Crystal record: NdNb2Al4 (I4/mmm)

NdNb2Al4 was built from YNb2Al4 (I4/mmm; itself a constructed crystal) by replacing Y by Lu, then replacing Lu by Nd.

How was it computed?
We optimised the atoms and lattice with plane-wave PBEsol in our DFT code, keeping the symmetry. We then ran the hybrid HSE06 (our DFT code) and PBEsol+U (VASP; U = 6 eV on Nd f, U = 6 eV on Gd f) on the result.

Computing times, on virtual CPUs of a shared AMD EPYC server
Method | k-points | One run
PBEsol (our DFT code) | 8×8×8 | 2.6 min on 1 CPU
PBEsol+U (VASP) | 8×8×8 | not given
HSE06 (our DFT code) | 7×7×7 | 3.3 min on 8 CPUs
HISS (our DFT code) | 7×7×7 | 4.3 min on 8 CPUs
PBEsol+DMFT (w2dynamics) | 8×8×8 | not given
One run is the wall time to compute the 7-atom cell from scratch, at fixed geometry with those k-points, plus any analysis of its bands, orbitals and charges, which differs between methods. DMFT's k-points and times are for primitive cells, which can have fewer atoms, and one run covers its bands and all the iterations of its loop.

PBEsol: Without U the 4f levels lie too near the Fermi level. HSE06: An open 4f shell can settle in one of several states, which need not be the lowest. PBEsol+U: An open 4f shell can settle in one of several states. HSE06 tends to make a metal's bands too wide and its moments too large, so a GGA is often nearer to measurement. The density of states is a broadened average over interpolated bands, and can be 20% or more from the value at the Fermi level itself. The spins were started parallel, and another order may lie lower.

Where are the atoms?
The crystal is tetragonal (I4/mmm). Its primitive cell in POSCAR format:
NdNb2Al4
1.0
3.4786 -3.4786 2.6649
-3.4786 3.4786 2.6649
-3.4786 -3.4786 -2.6649
Al Nd Nb
4 1 2
Direct
0.3063 0.3063 0.6125
0.6937 0.6937 0.3875
0.3063 0.6937 0
0.6937 0.3063 0
0 0 0
0.75 0.25 0.5
0.25 0.75 0.5

What is known of its stability?
At 0 K, the machine-learned potential PET-OMat-S finds no imaginary vibration in a supercell of 56 atoms.

What does the calculation predict?
Property | Method and value
Formation energy (eV/atom) | PBEsol gives −0.366
Spin moment per atom (μB) | PBEsol gives 0.48, HSE06 gives 0.50, PBEsol+U gives 0.02
Volume per atom (Å³) | PBEsol gives 18.43
Density of states at E_F (states/eV per atom) | PBEsol gives 1.25, HSE06 gives 0.56, PBEsol+U gives 4.11

It has no band gap in PBEsol, and the states at the Fermi level are mainly Nd f and Nb d. It has none in HSE06 or HISS either. In VASP, PBEsol converged to another spin state. OFR2 in the program VASP has no result, as it failed a test of convergence. Dynamical mean-field theory (PBEsol+DMFT in w2dynamics; U = 3 eV and J = 0.48 eV on Nb d; no 4f states) describes the paramagnet at 600 K. Such results depend on U and J. The paramagnet is a Fermi liquid. It has a mass enhancement of 1.1 and no large unscreened d moment.